Relaxed structures from a DFT study of randomly placed Si vacancies in NiSi2 (Fm-3m); 12.1 per 100 lattice sites, or 18% of the Si sites

They can include metastable forms, forms that only their symmetry keeps from distorting, and reference structures, such as a clean host or a free molecule. Many lattices were held, and may come from another functional. Learned potentials proposed many of the starting structures, and made any amorphous part.

A periodic cell (69 Ni and 113 Si atoms), relaxed in PBEsol with the lattice free:
182
Lattice="5.2725 -7.8605 7.842 -10.4879 -7.8838 -2.6754 7.9074 -7.981 -10.5757" pbc="T T T"
Si -1.214 -14.525 -11.903
Ni 2.699 -13.257 -10.67
Ni 0.06 -15.941 -10.608
Ni 5.375 -10.677 -10.552
Ni -2.526 -13.294 -10.528
Si -3.896 -14.587 -9.287
Si 1.367 -14.567 -9.296
Si 1.366 -11.936 -9.255
Si 6.603 -9.315 -9.304
Si 1.285 -17.226 -9.186
Si -1.291 -14.757 -9.236
Si 3.969 -14.481 -9.233
Si 4.014 -11.933 -9.243
Ni 7.844 -10.94 -8.172
Ni 0.039 -13.296 -7.974
Ni -5.264 -13.246 -7.978
Ni -2.665 -10.499 -8.016
Ni 5.291 -7.96 -8.012
Ni -2.739 -16.016 -7.913
Ni 2.668 -15.761 -7.883
Ni 2.669 -10.61 -7.929
Ni 0.202 -18.711 -7.757
Ni 5.254 -13.292 -7.791
Si -1.289 -11.879 -6.754
Si 6.723 -9.429 -6.779
Si 1.325 -17.101 -6.664
Si -3.904 -14.563 -6.656
Si -1.372 -14.544 -6.729
Si -3.949 -11.856 -6.672
Si -1.29 -9.269 -6.693
Si 4.047 -9.311 -6.659
Si 3.968 -6.667 -6.708
Si 3.882 -17.239 -6.587
Si -1.241 -17.141 -6.627
Si 6.66 -14.559 -6.586
Si 1.303 -11.998 -6.556
Si -6.558 -11.872 -6.6
Si 3.943 -11.943 -6.565
Si 9.233 -11.822 -6.562
Si 1.377 -9.342 -6.587
Si 6.645 -11.991 -6.528
Ni 2.43 -18.727 -5.598
Ni 0.144 -15.61 -5.505
Ni 2.685 -23.639 -5.419
Ni 5.18 -15.804 -5.406
Ni 2.642 -13.449 -5.424
Ni -2.632 -13.167 -5.386
Ni -5.239 -10.5 -5.389
Ni -2.642 -7.893 -5.408
Ni -0.042 -10.594 -5.298
Ni 5.364 -10.582 -5.284
Ni 2.688 -8.001 -5.273
Ni 8.01 -13.303 -5.14
Si 1.313 -17.119 -4.196
Si 6.671 -19.777 -4.137
Si 3.958 -19.702 -4.106
Si 6.612 -17.101 -4.111
Si -1.305 -14.605 -4.063
Si 9.325 -17.12 -3.99
Si 3.829 -14.739 -3.953
Si -3.82 -14.525 -3.975
Si 6.455 -14.489 -4.011
Si 3.764 -12.017 -4.027
Si -4.037 -11.902 -3.963
Si -6.625 -9.41 -3.97
Si 1.35 -9.402 -3.952
Si -1.349 -9.277 -4.011
Si -3.943 -9.248 -4.023
Si 1.349 -6.684 -3.978
Si -3.946 -6.567 -3.992
Si -1.325 -6.604 -4.005
Si 1.41 -19.714 -3.907
Si 1.278 -14.493 -3.918
Si -1.268 -11.99 -3.913
Si 6.535 -11.912 -3.861
Si 4.047 -9.354 -3.935
Si -9.175 -9.228 -3.937
Si 4.035 -6.736 -3.907
Si 1.367 -3.976 -3.946
Si 9.028 -11.74 -3.847
Ni 7.967 -15.712 -2.863
Ni 5.4 -18.477 -2.807
Ni 5.118 -13.24 -2.667
Ni 10.592 -12.881 -2.697
Ni -2.669 -10.602 -2.67
Ni -5.272 -7.925 -2.731
Ni 2.683 -5.412 -2.658
Ni -2.6 -5.224 -2.725
Ni 0.206 -18.263 -2.59
Ni 2.504 -16.077 -2.566
Ni 2.675 -10.644 -2.584
Ni 7.648 -10.313 -2.608
Ni 5.485 -8.101 -2.59
Ni -0.029 -7.955 -2.649
Ni -7.969 -10.626 -2.517
Ni -0.305 -13.482 -2.401
Ni -4.827 -13.36 -2.365
Ni -2.591 -15.168 -2.195
Si -1.471 -17.043 -1.6
Si 9.278 -14.38 -1.551
Si 4.117 -17.234 -1.452
Si 6.739 -17.105 -1.478
Si 11.825 -14.437 -1.514
Si 1.157 -11.938 -1.485
Si -6.323 -11.842 -1.507
Si 1.432 -19.793 -1.408
Si 3.942 -14.67 -1.417
Si 1.441 -14.459 -1.422
Si 6.679 -14.402 -1.444
Si -6.543 -9.26 -1.361
Si -3.945 -9.179 -1.36
Si -6.523 -6.61 -1.359
Si 1.428 -3.968 -1.362
Si -1.261 -3.896 -1.374
Si 9.209 -11.479 -1.344
Si -1.405 -9.258 -1.329
Si 1.346 -9.266 -1.346
Si -9.265 -9.238 -1.26
Si 3.938 -9.211 -1.338
Si 1.261 -6.559 -1.318
Si -1.338 -6.5 -1.319
Si 4.137 -6.545 -1.292
Si -3.883 -3.918 -1.335
Si -1.472 -11.918 -1.197
Si 7.064 -9.063 -0.771
Ni -2.927 -13.457 -0.416
Ni 5.387 -10.594 -0.369
Ni -0.098 -15.658 -0.332
Ni 2.786 -13.078 -0.199
Ni 5.408 -15.814 -0.075
Ni 8.006 -13.066 -0.133
Ni -2.671 -7.799 -0.056
Ni -5.196 -10.513 -0.006
Ni -0.034 -10.515 -0.017
Ni 2.655 -7.853 -0.044
Ni 0.01 -5.146 0.026
Si 1.249 -17.016 1.036
Si -1.387 -14.324 1.047
Si -1.325 -17.005 1.099
Si 1.319 -14.422 1.102
Si -3.787 -11.915 1.106
Si 1.429 -11.793 1.149
Si 4.1 -11.766 1.133
Si 6.634 -11.744 1.143
Si 4.032 -14.432 1.177
Si 6.69 -14.424 1.209
Si -6.574 -11.878 1.187
Si 4.323 -9.164 1.215
Si -3.95 -14.482 1.28
Si 9.275 -11.748 1.253
Si 1.367 -9.179 1.285
Si -3.976 -9.118 1.319
Si -1.323 -9.146 1.275
Si -1.344 -6.475 1.323
Si 1.28 -6.536 1.261
Si 3.875 -6.455 1.279
Ni 5.658 -7.513 2.133
Ni 0.046 -13.11 2.421
Ni 2.441 -4.977 2.358
Ni -2.576 -15.784 2.548
Ni -5.357 -13.22 2.543
Ni -2.632 -10.51 2.536
Ni 2.794 -10.452 2.468
Ni 5.33 -13.165 2.566
Ni 7.89 -10.519 2.562
Ni 0.055 -7.878 2.619
Si 6.442 -9.114 3.647
Si 3.97 -6.63 3.726
Si -3.919 -14.429 3.838
Si -1.259 -14.425 3.785
Si -3.962 -11.874 3.789
Si -1.248 -11.79 3.772
Si 1.383 -11.758 3.769
Si 4.03 -11.732 3.838
Si -1.352 -9.171 3.888
Si 1.587 -9.099 3.916
Si 1.355 -6.418 3.889
Ni -2.554 -13.105 5.13
Ni 0.101 -10.425 5.13
Ni 5.339 -10.455 5.154
Ni 2.665 -7.649 5.278
Si 3.977 -9.111 6.447

A periodic cell (69 Ni and 113 Si atoms), relaxed in PBEsol with the lattice free:
182
Lattice="7.7668 7.8167 -5.3147 -10.5323 8.0083 -2.6341 -0.1113 7.8694 13.1986" pbc="T T T"
Ni -2.755 15.788 -7.913
Si -1.48 14.44 -6.559
Si -4.102 14.499 -6.548
Ni -0.112 10.534 -5.334
Ni -2.847 13.136 -5.215
Si 3.825 6.563 -4.001
Si 1.019 9.1 -4.025
Si 3.829 9.218 -3.976
Si -1.489 11.751 -3.989
Si 1.194 11.813 -3.973
Si 1.18 14.436 -3.964
Si 6.489 9.22 -3.902
Si -6.503 9.296 -3.863
Si 3.926 11.839 -3.894
Si -1.605 14.454 -3.871
Si -1.606 17.03 -3.862
Si -4.326 14.383 -3.837
Ni -0.447 7.638 -2.927
Ni -3.079 10.708 -2.833
Ni 5.115 7.825 -2.665
Ni 2.426 10.424 -2.629
Ni -7.92 10.622 -2.591
Ni -0.173 13.124 -2.647
Ni 2.566 5.475 -2.472
Ni -5.265 7.899 -2.499
Ni -2.99 15.733 -2.484
Si -1.595 9.254 -1.871
Ni -4.735 13.486 -1.81
Si 0.927 8.862 -1.473
Si -6.507 11.99 -1.462
Si 1.465 3.886 -1.412
Si 1.043 11.707 -1.351
Si -1.768 11.881 -1.438
Si 1.217 14.47 -1.396
Si -1.378 17.221 -1.37
Si -3.741 4.135 -1.281
Si 3.682 8.967 -1.314
Si 6.414 9.111 -1.292
Si -3.944 9.276 -1.3
Si 3.876 11.694 -1.322
Si -1.47 14.545 -1.326
Si -1.111 4.104 -1.195
Si -6.581 6.629 -1.214
Si -3.696 6.742 -1.226
Si -9.221 9.325 -1.249
Si -6.611 9.3 -1.241
Ni 0.435 5.731 -0.702
Ni -0.425 10.355 -0.187
Ni -5.42 15.654 -0.15
Ni -0.033 15.83 -0.165
Ni -2.933 18.351 -0.21
Ni 2.239 7.606 -0.109
Ni -5.221 10.677 -0.073
Ni -2.924 13.341 -0.097
Ni -2.386 8.139 0.045
Ni 2.437 13.022 -0.049
Ni -2.539 2.734 0.057
Ni -5.156 5.361 0.058
Ni -7.977 7.935 0.104
Ni 5.082 10.301 0.053
Si 1.03 4.005 1.079
Si 3.755 6.392 1.119
Si -1.54 11.922 1.128
Si 3.673 8.916 1.203
Si 0.863 9.002 1.211
Si 1.041 11.624 1.178
Si -6.629 11.969 1.183
Si -6.812 14.477 1.241
Si 1.158 14.505 1.248
Si -1.429 14.57 1.209
Si -4.087 16.996 1.185
Si 1.112 17.138 1.211
Si -1.524 19.483 1.196
Si -3.922 9.31 1.262
Si 3.745 11.685 1.285
Si 6.324 11.768 1.273
Si -4.017 11.962 1.315
Si 3.751 14.424 1.286
Si 0.915 6.441 1.392
Si -3.634 6.692 1.351
Si -6.609 9.358 1.399
Ni -8.12 10.812 2.38
Ni -0.131 13.099 2.439
Ni 2.365 10.3 2.516
Ni -2.938 15.588 2.512
Ni 2.383 5.11 2.588
Ni -5.23 7.933 2.555
Ni -2.648 10.581 2.611
Ni 5.014 13.087 2.609
Ni -5.326 13.321 2.565
Ni 2.398 15.822 2.638
Ni -2.846 20.932 2.602
Ni 0.079 2.685 2.719
Ni -0.115 18.365 2.669
Ni -2.547 5.311 2.8
Ni -0.33 7.757 2.758
Si -1.592 16.992 3.711
Si 3.82 9.005 3.816
Si 6.375 11.632 3.848
Si -6.724 11.841 3.846
Si 1.139 11.804 3.845
Si -9.433 12.112 3.788
Si -4.116 17.044 3.829
Si -4.01 9.25 3.927
Si 3.719 11.663 3.883
Si -3.996 11.956 3.876
Si 6.383 14.33 3.905
Si 1.096 14.376 3.934
Si 3.7 14.453 3.921
Si -1.501 19.621 3.926
Si -4.229 19.695 3.944
Si 1.082 6.391 4.021
Si -3.96 6.601 3.955
Si 1.082 9.088 3.993
Si -1.421 9.31 4.023
Si -1.373 11.934 3.971
Si -6.701 14.513 3.988
Si -1.224 3.982 4.09
Si -4.136 14.544 4.067
Si -6.78 17.154 4.051
Ni -0.073 15.943 4.985
Ni 5.037 10.352 5.203
Ni -5.273 10.643 5.203
Ni 2.483 13.021 5.167
Ni -2.905 18.359 5.236
Ni 2.487 7.813 5.285
Ni -2.677 7.896 5.297
Ni -7.969 13.12 5.297
Ni -2.684 13.281 5.259
Ni 5.082 15.726 5.268
Ni 2.555 18.505 5.285
Ni -0.239 21.017 5.3
Ni -0.046 10.646 5.376
Ni -5.357 15.939 5.446
Ni -0.44 5.638 5.5
Si -1.131 14.576 6.427
Si -1.421 17.087 6.428
Si 6.362 14.347 6.541
Si -9.309 14.46 6.533
Si 1.152 17.084 6.49
Si -1.349 9.207 6.588
Si 1.213 9.199 6.626
Si -4.04 9.262 6.574
Si 3.696 11.74 6.562
Si -6.602 11.862 6.621
Si -3.949 11.932 6.573
Si 3.639 14.393 6.56
Si -6.681 14.494 6.606
Si 3.777 17.098 6.585
Si -4.196 19.733 6.58
Si -1.603 19.694 6.603
Si 1.156 19.702 6.599
Si -1.246 12.067 6.698
Si -3.868 14.626 6.682
Si -6.683 17.264 6.742
Si -3.959 17.141 6.995
Ni -0.103 7.774 7.848
Ni -2.681 10.588 7.906
Ni 5.034 13.078 7.871
Ni -5.25 13.273 7.928
Ni 2.43 15.786 7.87
Ni 2.476 10.55 8.03
Ni -2.357 15.74 8.038
Ni -7.988 15.791 7.959
Ni -5.383 18.562 8.065
Ni -0.618 13.592 8.394
Si 1.219 9.068 9.199
Si -1.397 9.151 9.169
Si 1.111 12.002 9.171
Si -9.324 14.479 9.242
Si -4.038 9.278 9.258
Si -6.605 11.891 9.264
Si -3.919 12.021 9.286
Si -6.611 14.516 9.287
Si 1.184 14.494 9.282
Si -3.876 14.665 9.328
Si -1.41 11.788 9.382
Si 3.736 11.881 9.463
Ni -0.054 10.421 10.542
Ni -2.467 13.361 10.603
Si 1.269 9.142 11.903
Si -1.385 9.243 11.95

A periodic cell (69 Ni and 113 Si atoms), relaxed in PBEsol with the lattice free:
182
Lattice="-2.5395 -12.988 0.0615 -10.5241 2.7072 -7.978 5.2406 -2.5696 -13.2224" pbc="T T T"
Ni -7.799 -12.841 -21.096
Si -6.785 -6.564 -19.87
Si -6.47 -11.418 -19.813
Si -4.031 -1.244 -19.801
Ni -5.384 -7.798 -18.568
Ni -5.229 -12.884 -18.499
Ni -7.818 -10.047 -18.482
Ni -5.389 -2.632 -18.542
Ni -2.707 -5.218 -18.418
Si -6.876 -4.041 -17.263
Si -1.358 -1.265 -17.267
Si -9.088 -11.453 -17.151
Si -6.528 -11.518 -17.195
Si -3.913 -9.007 -17.173
Si -1.363 -3.846 -17.229
Si -6.68 -1.298 -17.242
Si -3.913 -11.617 -17.105
Si -4.168 -6.464 -17.121
Si -4.142 -3.912 -17.126
Si -6.51 -8.879 -16.997
Ni -5.276 0.047 -15.973
Ni -2.503 -12.946 -15.906
Ni -2.616 -7.64 -15.891
Ni -0.008 -5.154 -15.93
Ni -8.097 -2.596 -15.888
Ni -2.72 -2.528 -15.9
Ni -5.207 -10.267 -15.787
Ni -5.557 -5.258 -15.759
Ni -7.725 -7.489 -15.71
Si -9.126 -11.509 -14.592
Si 1.357 -6.488 -14.619
Si -1.314 -6.417 -14.558
Si -4.054 -3.897 -14.578
Si -1.305 -3.788 -14.578
Si -6.623 -1.23 -14.63
Si -1.352 -1.182 -14.6
Si -1.151 -14.144 -14.483
Si -6.486 -11.643 -14.52
Si -3.819 -11.555 -14.537
Si -1.279 -11.602 -14.47
Si 1.352 -9.152 -14.499
Si -1.36 -9.055 -14.545
Si -9.006 -8.848 -14.457
Si -4.09 -6.52 -14.451
Si -6.866 -3.879 -14.485
Si 1.314 -3.807 -14.54
Si -3.965 -1.205 -14.474
Si -6.376 -8.87 -14.367
Si -6.885 -6.298 -14.022
Ni 2.659 -10.623 -13.397
Ni -7.924 0.201 -13.357
Ni 0.075 -7.752 -13.267
Ni 2.65 -5.128 -13.309
Ni -5.374 -2.589 -13.288
Ni 0.012 -2.446 -13.252
Ni -5.079 -12.832 -13.152
Ni -7.802 -10.349 -13.227
Ni -2.598 -5.067 -13.222
Ni 0.135 -12.751 -13.073
Ni -2.608 -10.368 -13.079
Ni -10.133 -7.424 -13.086
Ni -8.421 -4.961 -12.973
Ni -5.417 -7.482 -12.775
Si -9.243 -1.244 -12.05
Si -6.672 -1.218 -11.971
Si -6.601 -11.771 -11.901
Si -9.035 -9.029 -11.88
Si -1.239 -8.97 -11.916
Si -3.812 -8.911 -11.868
Si 3.775 -6.583 -11.927
Si -1.233 -6.417 -11.946
Si 1.25 -6.22 -11.908
Si -6.628 -3.967 -11.945
Si 3.86 -3.862 -11.866
Si -3.97 -3.741 -11.902
Si -1.275 -14.147 -11.786
Si 1.431 -14.145 -11.833
Si -3.733 -6.411 -11.807
Si -1.223 -3.76 -11.822
Si -1.335 -1.129 -11.848
Si -1.152 -11.439 -11.691
Si 1.338 -11.244 -11.697
Si -6.428 -9.229 -11.723
Ni -4.822 -10.685 -10.862
Ni 2.278 -7.883 -10.795
Ni -7.691 -7.519 -10.844
Ni -10.187 -5.033 -10.801
Ni -5.271 -5.292 -10.655
Ni -8.027 -2.694 -10.719
Ni -5.298 -0.061 -10.592
Ni -10.372 -10.268 -10.502
Ni 2.636 -2.457 -10.526
Ni -2.663 -2.442 -10.501
Ni -2.579 -12.703 -10.431
Ni -2.317 -7.675 -10.399
Ni -0.164 -5.264 -10.386
Ni 0.049 -9.827 -10.276
Si -6.419 -11.558 -9.39
Si -3.858 -9.083 -9.358
Si -11.529 -6.388 -9.385
Si -8.994 -6.395 -9.375
Si -9.269 -1.301 -9.365
Si -8.765 -9.012 -9.348
Si -6.575 -3.947 -9.349
Si -3.951 -3.905 -9.312
Si 1.265 -3.861 -9.327
Si -6.634 -1.375 -9.336
Si 1.303 -1.114 -9.258
Si -6.548 1.303 -9.332
Si -9.173 1.391 -9.269
Si 1.42 -11.329 -9.169
Si -11.732 -8.973 -9.224
Si -6.458 -6.589 -9.191
Si -3.882 -6.53 -9.24
Si -9.141 -3.869 -9.167
Si -1.291 -3.733 -9.207
Si -3.98 -1.168 -9.163
Si -1.395 -1.06 -9.173
Si -1.289 -11.26 -9.073
Si -3.861 -11.495 -8.92
Si 1.503 -8.703 -8.86
Ni -0.635 -7.927 -8.501
Ni -10.258 -7.735 -8.033
Ni -2.515 -5.192 -8.04
Ni -7.95 -0.048 -7.976
Ni 0.099 -12.745 -7.902
Ni -7.726 -10.474 -7.912
Ni -5.102 -7.886 -7.891
Ni -5.299 -2.683 -7.947
Ni -10.581 -2.582 -7.937
Ni -0.024 -2.372 -7.892
Ni -7.757 -5.116 -7.815
Ni -2.765 0.256 -7.759
Ni -2.623 -10.034 -7.644
Si 1.117 -7.126 -7.008
Si -9.05 -9.112 -6.656
Si -1.292 -6.535 -6.745
Si 1.293 -3.801 -6.692
Si -6.607 1.291 -6.673
Si -6.452 -9.142 -6.635
Si -9.136 -6.453 -6.553
Si -6.477 -6.547 -6.606
Si -3.895 -6.465 -6.644
Si -9.269 -3.895 -6.576
Si -3.87 -3.904 -6.618
Si -6.604 -1.385 -6.596
Si -9.23 -1.327 -6.577
Si -3.958 -1.327 -6.628
Si 1.3 -1.059 -6.584
Si -1.174 -11.423 -6.467
Si -0.918 -8.981 -6.545
Si -1.207 -3.927 -6.544
Si -1.334 -1.02 -6.518
Ni -5.025 -10.499 -5.51
Ni 0.285 -5.465 -5.519
Ni -2.624 -7.882 -5.419
Ni -5.217 0.045 -5.38
Ni -5.218 -5.164 -5.293
Ni -2.524 -2.587 -5.306
Ni -2.517 -12.699 -5.157
Ni -7.802 -7.83 -5.24
Si -6.381 -11.648 -4.07
Si -6.363 -9.166 -4.073
Si -1.164 -6.449 -4.093
Si -3.853 -9.225 -4.016
Si -1.197 -8.977 -3.974
Si -3.878 -6.556 -4
Si -3.83 -3.909 -3.98
Si -3.886 -1.269 -4
Si -1.232 -1.216 -3.987
Si 1.347 -1.218 -3.979
Si -1.059 -11.538 -3.864
Si -6.519 -6.419 -3.927
Ni -2.527 -5.282 -2.692
Ni 0.048 -2.59 -2.684
Ni -2.58 0.108 -2.68
Ni -2.489 -10.311 -2.58
Ni -5.184 -7.847 -2.649
Si -1.239 -6.616 -1.378
Si -1.284 -3.914 -1.388
Si -1.276 -1.235 -1.377
Si -3.819 -11.549 -1.237
